Relaxed structures from a DFT study of the fcc Rh(111) / Rh2Si-terminated MnP-type RhSi(101) junction

They can include metastable forms and reference structures, such as a clean host or a free molecule. Learned potentials proposed many of the starting structures, and made any amorphous part.

The stack (Rh98Si38), relaxed in r2SCAN under constraints:
136
Lattice="8.2569 0 0 0 9.2895 0 0 0 36" pbc="T T F"
Rh 0 1.481 6.5
Rh 2.752 1.481 6.5
Rh 5.505 1.481 6.5
Rh 1.376 3.803 6.5
Rh 4.128 3.803 6.5
Rh 6.881 3.803 6.5
Rh 0 6.126 6.5
Rh 2.752 6.126 6.5
Rh 5.505 6.126 6.5
Rh 1.376 8.448 6.5
Rh 4.128 8.448 6.5
Rh 6.881 8.448 6.5
Rh 1.376 0.72 8.681
Rh 4.128 0.72 8.681
Rh 6.881 0.72 8.681
Rh 0 3.043 8.681
Rh 2.752 3.043 8.681
Rh 5.505 3.043 8.681
Rh 1.376 5.365 8.681
Rh 4.128 5.365 8.681
Rh 6.881 5.365 8.681
Rh 0 7.687 8.681
Rh 2.752 7.687 8.681
Rh 5.505 7.687 8.681
Rh 1.387 2.286 10.824
Rh 4.118 2.286 10.85
Rh 6.87 2.28 10.83
Rh 2.754 4.608 10.838
Rh 5.503 4.606 10.848
Rh 8.253 4.604 10.813
Rh 1.384 6.931 10.824
Rh 6.879 6.927 10.829
Rh 5.505 9.25 10.841
Rh 2.758 9.253 10.838
Rh 8.255 9.252 10.814
Rh 4.121 6.929 10.85
Rh 0.021 1.513 12.967
Rh 2.759 1.514 13.042
Rh 5.466 1.527 13.024
Rh 1.375 3.839 12.994
Rh 6.87 3.82 13
Rh 4.14 3.85 13.047
Rh 0.015 6.145 12.967
Rh 2.753 6.157 13.031
Rh 5.484 6.175 13.02
Rh 1.367 8.498 12.988
Rh 4.151 8.492 13.029
Rh 6.879 8.479 12.995
Rh 6.911 0.784 15.147
Rh 0.018 3.081 15.163
Rh 6.917 5.393 15.151
Rh 0.041 7.695 15.161
Rh 2.707 7.757 15.194
Rh 1.32 0.773 15.271
Rh 2.699 3.089 15.265
Rh 5.505 3.112 15.347
Rh 1.327 5.38 15.266
Rh 5.554 7.77 15.346
Rh 4.1 0.79 15.413
Rh 4.126 5.489 15.365
Si 7.817 8.943 17.005
Si 5.788 1.367 17.078
Si 3.89 3.888 17.066
Si 7.771 4.291 17.102
Si 5.984 6.128 17.091
Si 2.117 6.525 17.116
Si 3.952 8.316 17.094
Si 2.258 1.86 17.239
Rh 8.149 1.883 17.769
Rh 1.745 8.853 17.9
Rh 8.195 6.631 17.964
Rh 1.654 4.17 18.149
Rh 5.809 3.44 18.193
Rh 5.933 8.262 18.236
Rh 4.05 5.898 18.262
Rh 4.05 1.078 18.576
Si 0.365 8.587 19.779
Si 0.431 2.707 19.851
Si 0.439 5.389 19.914
Si 5.023 2.529 20.319
Rh 6.862 0.929 20.408
Si 5.031 5.477 20.376
Si 5.014 8.655 20.385
Rh 6.874 7.014 20.54
Rh 2.65 2.447 20.609
Rh 2.668 8.694 20.624
Rh 6.89 4.016 20.685
Rh 2.669 5.577 20.706
Rh 4.599 0.927 22.225
Rh 4.594 7.125 22.243
Rh 0.4 2.421 22.281
Rh 4.568 3.97 22.275
Rh 0.403 5.579 22.32
Rh 0.371 8.677 22.25
Si 2.23 0.912 22.432
Si 2.219 7.136 22.447
Si 2.208 4.003 22.466
Si 6.886 0.909 22.925
Si 6.881 4.007 23.034
Si 6.89 7.109 22.97
Si 5.012 2.459 24.036
Si 5.012 5.555 24.036
Si 5.012 8.652 24.036
Si 1.432 2.459 24.516
Si 1.432 5.555 24.516
Si 1.432 8.652 24.516
Rh 3.23 0.911 24.757
Rh 7.327 2.459 24.777
Rh 3.23 4.007 24.757
Rh 7.327 5.555 24.777
Rh 3.23 7.104 24.757
Rh 7.327 8.652 24.777
Rh 0.997 0.911 26.462
Rh 5.094 2.459 26.482
Rh 0.997 4.007 26.462
Rh 5.094 5.555 26.482
Rh 0.997 7.104 26.462
Rh 5.094 8.652 26.482
Si 6.892 0.911 26.723
Si 6.892 4.007 26.723
Si 6.892 7.104 26.723
Si 3.311 0.911 27.202
Si 3.311 4.007 27.202
Si 3.311 7.104 27.202
Si 1.451 2.459 28.257
Si 1.451 5.555 28.257
Si 1.451 8.652 28.257
Si 6.128 2.459 28.736
Si 6.128 5.555 28.736
Si 6.128 8.652 28.736
Rh 7.926 0.911 28.977
Rh 3.766 2.459 28.997
Rh 7.926 4.007 28.977
Rh 3.766 5.555 28.997
Rh 7.926 7.104 28.977
Rh 3.766 8.652 28.997

The stack (Rh97Si37), relaxed in r2SCAN under constraints:
134
Lattice="8.2569 0 0 0 9.2895 0 0 0 36" pbc="T T F"
Rh 0 1.481 6.5
Rh 2.752 1.481 6.5
Rh 5.505 1.481 6.5
Rh 1.376 3.803 6.5
Rh 4.128 3.803 6.5
Rh 6.881 3.803 6.5
Rh 0 6.126 6.5
Rh 2.752 6.126 6.5
Rh 5.505 6.126 6.5
Rh 1.376 8.448 6.5
Rh 4.128 8.448 6.5
Rh 6.881 8.448 6.5
Rh 1.376 0.72 8.681
Rh 4.128 0.72 8.681
Rh 6.881 0.72 8.681
Rh 0 3.043 8.681
Rh 2.752 3.043 8.681
Rh 5.505 3.043 8.681
Rh 1.376 5.365 8.681
Rh 4.128 5.365 8.681
Rh 6.881 5.365 8.681
Rh 0 7.687 8.681
Rh 2.752 7.687 8.681
Rh 5.505 7.687 8.681
Rh 0.001 4.595 10.844
Rh 2.744 4.593 10.836
Rh 5.503 4.596 10.828
Rh 1.368 6.926 10.819
Rh 4.134 6.929 10.821
Rh 6.887 6.928 10.825
Rh 0 9.265 10.829
Rh 2.751 9.262 10.827
Rh 5.503 9.263 10.827
Rh 1.377 2.288 10.857
Rh 4.12 2.289 10.857
Rh 6.883 2.287 10.862
Rh 2.753 6.16 12.947
Rh 5.495 1.512 13.042
Rh 4.11 3.837 13.036
Rh 5.526 6.139 12.975
Rh 8.239 6.156 13
Rh 1.376 8.51 12.98
Rh 4.112 8.519 12.972
Rh 6.892 8.518 12.979
Rh 0.014 1.526 13.063
Rh 2.744 1.543 13.077
Rh 1.377 3.828 13.082
Rh 6.887 3.838 13.057
Rh 4.122 5.473 15.136
Rh 5.471 7.703 15.086
Rh 5.49 3.1 15.25
Rh 1.352 5.433 15.162
Rh 6.891 5.417 15.229
Rh 0.061 7.711 15.174
Rh 2.708 7.709 15.161
Rh 4.107 0.751 15.305
Rh 6.884 0.792 15.273
Rh 1.388 0.748 15.384
Rh 0.005 3.113 15.435
Rh 2.752 3.11 15.48
Si 6.835 8.288 16.834
Si 4.096 8.153 17.01
Si 5.424 1.582 17.108
Si 4.41 4.236 17.067
Si 0.745 4.575 17.249
Si 1.552 8.468 17.226
Si 1.204 2.07 17.278
Rh 2.717 6.182 17.466
Rh 5.553 6.383 17.547
Rh 6.691 3.778 17.67
Rh 0.06 6.786 17.87
Rh 3.255 0.809 18.059
Rh 7.505 0.908 18.085
Rh 2.628 3.602 18.379
Si 6.95 5.471 19.397
Si 7.027 8.237 19.422
Si 6.955 2.544 19.6
Si 3.326 5.616 19.732
Si 3.428 8.491 19.868
Rh 1.073 8.544 20.013
Rh 5.297 0.679 20.109
Si 3.49 2.213 20.081
Rh 5.081 3.971 20.087
Rh 1.002 5.295 20.118
Rh 0.991 2.238 20.203
Rh 5.198 6.96 20.224
Rh 2.964 0.659 21.813
Rh 2.928 3.879 21.81
Rh 7.027 5.354 21.839
Rh 2.916 6.938 21.812
Rh 7.07 8.467 21.845
Rh 7.003 2.28 21.889
Si 0.598 0.702 22.004
Si 0.586 3.827 22.017
Si 0.587 6.909 21.963
Si 5.268 0.715 22.55
Si 5.223 3.844 22.537
Si 5.252 6.92 22.581
Si 3.383 2.277 23.603
Si 3.383 5.373 23.603
Si 3.383 8.47 23.603
Si 8.06 2.277 24.082
Si 8.06 5.373 24.082
Si 8.06 8.47 24.082
Rh 1.601 0.728 24.323
Rh 5.698 2.277 24.343
Rh 1.601 3.825 24.323
Rh 5.698 5.373 24.343
Rh 1.601 6.921 24.323
Rh 5.698 8.47 24.343
Rh 7.625 0.728 26.028
Rh 3.465 2.277 26.048
Rh 7.625 3.825 26.028
Rh 3.465 5.373 26.048
Rh 7.625 6.921 26.028
Rh 3.465 8.47 26.048
Si 5.263 0.728 26.289
Si 5.263 3.825 26.289
Si 5.263 6.921 26.289
Si 1.683 0.728 26.768
Si 1.683 3.825 26.768
Si 1.683 6.921 26.768
Si 8.08 2.277 27.823
Si 8.08 5.373 27.823
Si 8.08 8.47 27.823
Si 4.499 2.277 28.302
Si 4.499 5.373 28.302
Si 4.499 8.47 28.302
Rh 6.297 0.728 28.543
Rh 6.297 3.825 28.543
Rh 6.297 6.921 28.543
Rh 2.138 2.277 28.563
Rh 2.138 5.373 28.563
Rh 2.138 8.47 28.563

The stack (Rh98Si38), relaxed in r2SCAN under constraints:
136
Lattice="8.2569 0 0 0 9.2895 0 0 0 36" pbc="T T F"
Rh 0 1.481 6.5
Rh 2.752 1.481 6.5
Rh 5.505 1.481 6.5
Rh 1.376 3.803 6.5
Rh 4.128 3.803 6.5
Rh 6.881 3.803 6.5
Rh 0 6.126 6.5
Rh 2.752 6.126 6.5
Rh 5.505 6.126 6.5
Rh 1.376 8.448 6.5
Rh 4.128 8.448 6.5
Rh 6.881 8.448 6.5
Rh 1.376 0.72 8.681
Rh 4.128 0.72 8.681
Rh 6.881 0.72 8.681
Rh 0 3.043 8.681
Rh 2.752 3.043 8.681
Rh 5.505 3.043 8.681
Rh 1.376 5.365 8.681
Rh 4.128 5.365 8.681
Rh 6.881 5.365 8.681
Rh 0 7.687 8.681
Rh 2.752 7.687 8.681
Rh 5.505 7.687 8.681
Rh 1.393 2.292 10.824
Rh 6.867 2.284 10.821
Rh 2.763 4.604 10.835
Rh 5.496 4.601 10.848
Rh 8.252 4.614 10.819
Rh 1.392 6.935 10.827
Rh 4.125 6.919 10.844
Rh 6.865 6.926 10.828
Rh 2.77 9.249 10.829
Rh 5.496 9.247 10.841
Rh 8.253 9.258 10.815
Rh 4.122 2.282 10.856
Rh 0.016 1.547 12.962
Rh 2.75 1.505 13.047
Rh 5.485 1.518 13.027
Rh 6.875 3.826 12.991
Rh 1.386 3.86 12.994
Rh 2.739 6.142 13.041
Rh 0.02 6.192 12.972
Rh 5.494 6.161 13.031
Rh 1.39 8.52 12.978
Rh 4.139 8.471 13.041
Rh 6.88 8.484 12.988
Rh 4.131 3.837 13.069
Rh 6.877 0.791 15.145
Rh 6.873 5.397 15.141
Rh 0.017 7.789 15.15
Rh 0.004 3.103 15.152
Rh 2.738 7.711 15.202
Rh 1.348 0.793 15.279
Rh 2.733 3.087 15.273
Rh 5.499 3.076 15.345
Rh 1.353 5.39 15.272
Rh 5.54 7.709 15.349
Rh 4.13 0.712 15.37
Rh 4.105 5.399 15.44
Si 7.897 6.483 16.968
Si 6.059 0.027 17.122
Si 7.847 1.84 17.069
Si 3.912 2.295 17.1
Si 5.84 4.783 17.097
Si 3.982 7.165 17.13
Si 2.154 8.933 17.123
Si 2.286 4.291 17.25
Rh 8.187 4.26 17.768
Rh 1.795 6.576 17.909
Rh 8.248 8.787 17.975
Rh 1.692 1.973 18.167
Rh 5.868 2.693 18.183
Rh 5.992 7.157 18.223
Rh 4.103 0.258 18.257
Rh 4.096 5.059 18.577
Si 0.405 6.83 19.782
Si 0.474 0.746 19.923
Si 0.464 3.434 19.855
Si 5.06 3.601 20.312
Si 5.072 0.652 20.379
Rh 6.899 5.206 20.408
Si 5.051 6.769 20.374
Rh 6.914 8.402 20.541
Rh 2.688 3.688 20.607
Rh 2.707 6.729 20.629
Rh 2.707 0.554 20.707
Rh 6.926 2.118 20.686
Rh 4.638 5.203 22.224
Rh 4.632 8.294 22.242
Rh 0.44 0.553 22.322
Rh 4.605 2.163 22.274
Rh 0.438 3.712 22.282
Rh 0.409 6.743 22.253
Si 2.269 5.22 22.435
Si 2.257 8.285 22.45
Si 2.246 2.129 22.465
Si 6.923 5.223 22.925
Si 6.918 2.125 23.035
Si 6.927 8.311 22.971
Si 5.049 0.576 24.037
Si 5.049 3.672 24.037
Si 5.049 6.769 24.037
Si 1.469 0.576 24.516
Si 1.469 3.672 24.516
Si 1.469 6.769 24.516
Rh 7.364 0.576 24.777
Rh 3.267 2.124 24.757
Rh 7.364 3.672 24.777
Rh 3.267 5.221 24.757
Rh 7.364 6.769 24.777
Rh 3.267 8.317 24.757
Rh 5.131 0.576 26.482
Rh 1.034 2.124 26.462
Rh 5.131 3.672 26.482
Rh 1.034 5.221 26.462
Rh 5.131 6.769 26.482
Rh 1.034 8.317 26.462
Si 6.929 2.124 26.723
Si 6.929 5.221 26.723
Si 6.929 8.317 26.723
Si 3.349 2.124 27.203
Si 3.349 5.221 27.203
Si 3.349 8.317 27.203
Si 1.489 0.576 28.257
Si 1.489 3.672 28.257
Si 1.489 6.769 28.257
Si 6.165 0.576 28.736
Si 6.165 3.672 28.736
Si 6.165 6.769 28.736
Rh 3.804 0.576 28.997
Rh 7.963 2.124 28.977
Rh 3.804 3.672 28.997
Rh 7.963 5.221 28.977
Rh 3.804 6.769 28.997
Rh 7.963 8.317 28.977

The stack (Rh96Si36), relaxed in r2SCAN under constraints:
132
Lattice="8.2569 0 0 0 9.2895 0 0 0 36" pbc="T T F"
Rh 0 1.481 6.5
Rh 2.752 1.481 6.5
Rh 5.505 1.481 6.5
Rh 1.376 3.803 6.5
Rh 4.128 3.803 6.5
Rh 6.881 3.803 6.5
Rh 0 6.126 6.5
Rh 2.752 6.126 6.5
Rh 5.505 6.126 6.5
Rh 1.376 8.448 6.5
Rh 4.128 8.448 6.5
Rh 6.881 8.448 6.5
Rh 1.376 0.72 8.681
Rh 4.128 0.72 8.681
Rh 6.881 0.72 8.681
Rh 0 3.043 8.681
Rh 2.752 3.043 8.681
Rh 5.505 3.043 8.681
Rh 1.376 5.365 8.681
Rh 4.128 5.365 8.681
Rh 6.881 5.365 8.681
Rh 0 7.687 8.681
Rh 2.752 7.687 8.681
Rh 5.505 7.687 8.681
Rh 1.374 2.286 10.829
Rh 4.125 2.292 10.832
Rh 6.869 2.285 10.822
Rh 0.001 4.611 10.846
Rh 2.744 4.601 10.842
Rh 5.507 4.611 10.848
Rh 1.393 6.93 10.835
Rh 4.127 6.925 10.839
Rh 6.884 6.929 10.826
Rh 8.254 9.248 10.82
Rh 2.749 9.262 10.84
Rh 5.49 9.25 10.824
Rh 2.761 1.544 13.041
Rh 5.491 1.52 12.998
Rh 0.008 1.551 12.972
Rh 1.378 3.84 13.048
Rh 6.89 3.829 13.032
Rh 4.158 3.852 13.037
Rh 2.761 6.137 13.03
Rh 0.004 6.18 13.008
Rh 5.507 6.161 13.021
Rh 1.384 8.485 13.012
Rh 4.098 8.508 13.017
Rh 6.857 8.468 12.981
Rh 6.925 0.719 15.064
Rh 1.382 0.791 15.219
Rh 1.346 5.389 15.211
Rh 2.769 7.676 15.221
Rh 8.221 7.748 15.175
Rh 5.508 7.755 15.2
Rh 4.108 0.722 15.295
Rh 5.52 3.031 15.286
Rh 0.006 3.064 15.253
Rh 2.755 3.117 15.302
Rh 4.167 5.384 15.296
Rh 6.883 5.454 15.291
Si 5.811 1.274 16.964
Si 6.544 4.092 17.082
Si 6.688 7.027 17.075
Si 2.244 8.939 17.087
Si 2.723 5.426 17.175
Si 1.936 2.155 17.253
Rh 8.136 0.68 17.471
Rh 0.972 7.028 17.508
Rh 4.199 3.638 17.643
Rh 4.187 7.332 17.587
Rh 0.613 4.153 17.684
Rh 3.877 0.92 18.099
Si 8.13 2.377 19.057
Si 8.058 8.434 19.126
Si 4.409 5.505 19.245
Si 8.136 5.754 19.18
Rh 6.365 4.084 19.574
Si 4.465 8.564 19.636
Rh 6.276 0.873 19.679
Si 4.582 2.532 19.73
Rh 6.218 7.021 19.657
Rh 2.143 2.514 19.798
Rh 2.144 5.564 19.796
Rh 2.065 8.715 19.781
Rh 4.029 0.895 21.435
Rh 8.101 2.494 21.445
Rh 4.067 4.14 21.404
Rh 4.02 7.06 21.445
Rh 8.076 5.581 21.499
Rh 8.078 8.632 21.477
Si 1.648 0.928 21.625
Si 1.672 4.057 21.646
Si 1.665 7.114 21.645
Si 6.339 0.928 22.158
Si 6.339 4.021 22.167
Si 6.303 7.116 22.182
Si 4.464 2.475 23.226
Si 4.464 5.572 23.226
Si 4.464 8.668 23.226
Si 0.883 2.475 23.705
Si 0.883 5.572 23.705
Si 0.883 8.668 23.705
Rh 2.681 0.927 23.946
Rh 2.681 4.024 23.946
Rh 2.681 7.12 23.946
Rh 6.779 2.475 23.966
Rh 6.779 5.572 23.966
Rh 6.779 8.668 23.966
Rh 0.448 0.927 25.651
Rh 4.545 2.475 25.671
Rh 0.448 4.024 25.651
Rh 4.545 5.572 25.671
Rh 0.448 7.12 25.651
Rh 4.545 8.668 25.671
Si 6.343 0.927 25.912
Si 6.343 4.024 25.912
Si 6.343 7.12 25.912
Si 2.763 0.927 26.392
Si 2.763 4.024 26.392
Si 2.763 7.12 26.392
Si 0.903 2.475 27.446
Si 0.903 5.572 27.446
Si 0.903 8.668 27.446
Si 5.58 2.475 27.925
Si 5.58 5.572 27.925
Si 5.58 8.668 27.925
Rh 7.378 0.927 28.166
Rh 3.218 2.475 28.186
Rh 7.378 4.024 28.166
Rh 3.218 5.572 28.186
Rh 7.378 7.12 28.166
Rh 3.218 8.668 28.186

The stack (Rh95Si35), relaxed in r2SCAN under constraints:
130
Lattice="8.2569 0 0 0 9.2895 0 0 0 36" pbc="T T F"
Rh 0 1.481 6.5
Rh 2.752 1.481 6.5
Rh 5.505 1.481 6.5
Rh 1.376 3.803 6.5
Rh 4.128 3.803 6.5
Rh 6.881 3.803 6.5
Rh 0 6.126 6.5
Rh 2.752 6.126 6.5
Rh 5.505 6.126 6.5
Rh 1.376 8.448 6.5
Rh 4.128 8.448 6.5
Rh 6.881 8.448 6.5
Rh 1.376 0.72 8.681
Rh 4.128 0.72 8.681
Rh 6.881 0.72 8.681
Rh 0 3.043 8.681
Rh 2.752 3.043 8.681
Rh 5.505 3.043 8.681
Rh 1.376 5.365 8.681
Rh 4.128 5.365 8.681
Rh 6.881 5.365 8.681
Rh 0 7.687 8.681
Rh 2.752 7.687 8.681
Rh 5.505 7.687 8.681
Rh 1.377 2.289 10.846
Rh 4.137 2.285 10.84
Rh 6.88 2.293 10.837
Rh 0.015 4.607 10.833
Rh 2.745 4.605 10.832
Rh 5.505 4.615 10.82
Rh 1.373 6.937 10.84
Rh 4.113 6.928 10.833
Rh 6.884 6.929 10.816
Rh 5.5 9.241 10.835
Rh 0.004 9.258 10.833
Rh 2.757 9.255 10.838
Rh 0 1.52 13.023
Rh 2.781 1.522 13.024
Rh 5.51 1.494 13.012
Rh 4.12 3.845 12.997
Rh 6.881 3.859 12.997
Rh 0.016 6.173 13.013
Rh 2.704 6.19 13.037
Rh 5.486 6.173 12.982
Rh 1.404 8.505 13.038
Rh 4.109 8.485 13.044
Rh 6.901 8.503 12.995
Rh 1.382 3.839 13.057
Rh 4.138 5.43 15.114
Rh 6.881 0.739 15.218
Rh 1.389 0.788 15.243
Rh 2.781 3.072 15.234
Rh 5.491 3.093 15.217
Rh 8.209 3.075 15.19
Rh 6.843 5.417 15.154
Rh 0.005 7.698 15.188
Rh 5.545 7.687 15.162
Rh 4.124 0.691 15.32
Rh 1.318 5.391 15.313
Rh 2.702 7.66 15.559
Si 5.443 1.653 17.012
Si 5.317 4.617 16.961
Si 1.402 3.478 17.11
Si 4.357 8.185 17.11
Si 1.158 8.635 17.127
Rh 6.947 8.09 17.408
Rh 2.816 1.429 17.546
Rh 8.127 1.595 17.453
Rh 2.995 5.206 17.475
Rh 7.642 4.741 17.569
Si 6.906 3.032 18.917
Si 6.966 6.434 18.948
Si 6.809 0.391 18.992
Si 3.175 3.356 19.072
Si 3.183 0.095 19.4
Rh 5.139 4.757 19.397
Rh 4.941 1.764 19.457
Si 3.287 6.327 19.457
Rh 5 7.912 19.466
Rh 0.844 9.138 19.472
Rh 0.906 3.233 19.616
Rh 0.938 6.214 19.706
Rh 2.776 1.667 21.245
Rh 2.848 4.633 21.231
Rh 2.786 7.885 21.25
Rh 6.86 0.113 21.297
Rh 6.835 3.179 21.289
Rh 6.834 6.277 21.293
Si 0.426 1.644 21.442
Si 0.434 4.716 21.483
Si 0.412 7.799 21.469
Si 5.067 1.646 21.991
Si 5.099 4.736 21.985
Si 5.082 7.829 21.997
Si 3.226 0.09 23.043
Si 3.226 3.186 23.043
Si 3.226 6.283 23.043
Si 7.902 0.09 23.523
Si 7.902 3.186 23.523
Si 7.902 6.283 23.523
Rh 5.541 0.09 23.784
Rh 1.443 1.638 23.764
Rh 5.541 3.186 23.784
Rh 1.443 4.735 23.764
Rh 5.541 6.283 23.784
Rh 1.443 7.831 23.764
Rh 3.307 0.09 25.488
Rh 7.467 1.638 25.469
Rh 3.307 3.186 25.488
Rh 7.467 4.735 25.469
Rh 3.307 6.283 25.488
Rh 7.467 7.831 25.469
Si 5.105 1.638 25.73
Si 5.105 4.735 25.73
Si 5.105 7.831 25.73
Si 1.525 1.638 26.209
Si 1.525 4.735 26.209
Si 1.525 7.831 26.209
Si 7.922 0.09 27.263
Si 7.922 3.186 27.263
Si 7.922 6.283 27.263
Si 4.341 0.09 27.743
Si 4.341 3.186 27.743
Si 4.341 6.283 27.743
Rh 1.98 0.09 28.004
Rh 6.14 1.638 27.984
Rh 1.98 3.186 28.004
Rh 6.14 4.735 27.984
Rh 1.98 6.283 28.004
Rh 6.14 7.831 27.984

The stack (Rh95Si36), relaxed in r2SCAN under constraints:
131
Lattice="8.2569 0 0 0 9.2895 0 0 0 36" pbc="T T F"
Rh 0 1.481 6.5
Rh 2.752 1.481 6.5
Rh 5.505 1.481 6.5
Rh 1.376 3.803 6.5
Rh 4.128 3.803 6.5
Rh 6.881 3.803 6.5
Rh 0 6.126 6.5
Rh 2.752 6.126 6.5
Rh 5.505 6.126 6.5
Rh 1.376 8.448 6.5
Rh 4.128 8.448 6.5
Rh 6.881 8.448 6.5
Rh 1.376 0.72 8.681
Rh 4.128 0.72 8.681
Rh 6.881 0.72 8.681
Rh 0 3.043 8.681
Rh 2.752 3.043 8.681
Rh 5.505 3.043 8.681
Rh 1.376 5.365 8.681
Rh 4.128 5.365 8.681
Rh 6.881 5.365 8.681
Rh 0 7.687 8.681
Rh 2.752 7.687 8.681
Rh 5.505 7.687 8.681
Rh 1.371 2.276 10.83
Rh 4.131 2.294 10.841
Rh 6.868 2.279 10.835
Rh 0.01 4.601 10.842
Rh 5.513 4.601 10.828
Rh 1.376 6.928 10.804
Rh 4.127 6.916 10.834
Rh 6.887 6.925 10.824
Rh 2.767 9.254 10.815
Rh 5.498 9.253 10.834
Rh 8.249 9.251 10.816
Rh 2.756 4.598 10.854
Rh 1.414 8.492 12.932
Rh 2.756 1.549 13.021
Rh 8.215 1.531 13.004
Rh 6.92 3.843 13.023
Rh 4.149 3.885 13.04
Rh 2.719 6.135 13.02
Rh 5.511 6.147 13.011
Rh 0.014 6.175 13.008
Rh 4.122 8.464 13.016
Rh 6.822 8.484 12.995
Rh 5.455 1.527 13.073
Rh 1.405 3.844 13.056
Rh 1.339 2.244 15.145
Rh 1.34 6.998 15.118
Rh 8.255 9.214 15.063
Rh 5.7 4.606 15.228
Rh 4.051 6.699 15.226
Rh 6.873 6.956 15.208
Rh 2.748 9.277 15.201
Rh 6.913 2.198 15.33
Rh 4.025 2.426 15.306
Rh 5.471 9.219 15.296
Rh 0.158 4.629 15.389
Si 3.757 4.59 16.436
Si 7.166 0.471 16.995
Si 3.618 8.089 17.021
Si 7.733 3.349 17.131
Si 8.025 6.265 17.076
Si 3.217 1.357 17.216
Rh 2.246 6.216 17.433
Rh 1.933 3.41 17.466
Rh 1.236 9.17 17.463
Rh 5.395 3.01 17.6
Rh 5.478 6.446 17.551
Rh 5.165 0.173 18.053
Si 1.126 1.669 18.976
Si 1.159 4.89 19.096
Si 1.069 7.604 19.086
Si 5.627 4.751 19.243
Si 5.738 7.765 19.543
Rh 7.55 0.113 19.602
Rh 7.579 3.302 19.556
Rh 7.495 6.218 19.619
Rh 3.375 1.734 19.743
Si 5.811 1.775 19.661
Rh 3.322 7.937 19.712
Rh 3.389 4.78 19.795
Rh 5.29 0.11 21.365
Rh 1.088 1.715 21.389
Rh 5.303 3.345 21.379
Rh 1.058 4.797 21.445
Rh 5.275 6.296 21.394
Rh 1.075 7.858 21.425
Si 2.904 0.149 21.563
Si 2.91 3.277 21.606
Si 2.913 6.327 21.59
Si 7.59 0.15 22.099
Si 7.584 3.242 22.124
Si 7.557 6.335 22.13
Si 5.711 1.697 23.174
Si 5.711 4.793 23.174
Si 5.711 7.89 23.174
Si 2.13 1.697 23.654
Si 2.13 4.793 23.654
Si 2.13 7.89 23.654
Rh 3.929 0.149 23.895
Rh 8.026 1.697 23.915
Rh 3.929 3.245 23.895
Rh 8.026 4.793 23.915
Rh 3.929 6.342 23.895
Rh 8.026 7.89 23.915
Rh 1.695 0.149 25.6
Rh 5.792 1.697 25.62
Rh 1.695 3.245 25.6
Rh 5.792 4.793 25.62
Rh 1.695 6.342 25.6
Rh 5.792 7.89 25.62
Si 7.59 0.149 25.861
Si 7.59 3.245 25.861
Si 7.59 6.342 25.861
Si 4.01 0.149 26.34
Si 4.01 3.245 26.34
Si 4.01 6.342 26.34
Si 2.15 1.697 27.394
Si 2.15 4.793 27.394
Si 2.15 7.89 27.394
Si 6.827 1.697 27.874
Si 6.827 4.793 27.874
Si 6.827 7.89 27.874
Rh 0.368 0.149 28.115
Rh 4.465 1.697 28.135
Rh 0.368 3.245 28.115
Rh 4.465 4.793 28.135
Rh 0.368 6.342 28.115
Rh 4.465 7.89 28.135

One of the parted halves (Rh60), relaxed in r2SCAN with the first 24 atoms held:
60
Lattice="8.2569 0 0 0 9.2895 0 0 0 36" pbc="T T F"
Rh 0 1.481 6.5
Rh 2.752 1.481 6.5
Rh 5.505 1.481 6.5
Rh 1.376 3.803 6.5
Rh 4.128 3.803 6.5
Rh 6.881 3.803 6.5
Rh 0 6.126 6.5
Rh 2.752 6.126 6.5
Rh 5.505 6.126 6.5
Rh 1.376 8.448 6.5
Rh 4.128 8.448 6.5
Rh 6.881 8.448 6.5
Rh 1.376 0.72 8.681
Rh 4.128 0.72 8.681
Rh 6.881 0.72 8.681
Rh 0 3.043 8.681
Rh 2.752 3.043 8.681
Rh 5.505 3.043 8.681
Rh 1.376 5.365 8.681
Rh 4.128 5.365 8.681
Rh 6.881 5.365 8.681
Rh 0 7.687 8.681
Rh 2.752 7.687 8.681
Rh 5.505 7.687 8.681
Rh 1.377 2.283 10.851
Rh 4.128 2.282 10.851
Rh 6.881 2.281 10.852
Rh 0.001 4.604 10.852
Rh 2.753 4.604 10.852
Rh 5.505 4.604 10.851
Rh 1.377 6.927 10.852
Rh 4.129 6.926 10.85
Rh 6.881 6.926 10.852
Rh 2.752 9.249 10.851
Rh 5.506 9.249 10.851
Rh 8.256 9.249 10.852
Rh 0.002 1.521 13.029
Rh 2.754 1.519 13.029
Rh 5.506 1.52 13.029
Rh 1.378 3.844 13.028
Rh 4.13 3.842 13.029
Rh 6.883 3.843 13.028
Rh 0.003 6.166 13.029
Rh 2.754 6.164 13.029
Rh 5.506 6.166 13.028
Rh 1.378 8.488 13.029
Rh 4.13 8.487 13.027
Rh 6.882 8.487 13.028
Rh 1.379 0.76 15.162
Rh 4.134 0.761 15.162
Rh 6.882 0.762 15.163
Rh 0.006 3.084 15.163
Rh 2.754 3.084 15.162
Rh 5.508 3.082 15.163
Rh 1.379 5.404 15.163
Rh 4.134 5.405 15.162
Rh 6.884 5.407 15.162
Rh 0.007 7.729 15.163
Rh 2.756 7.728 15.163
Rh 5.508 7.726 15.163
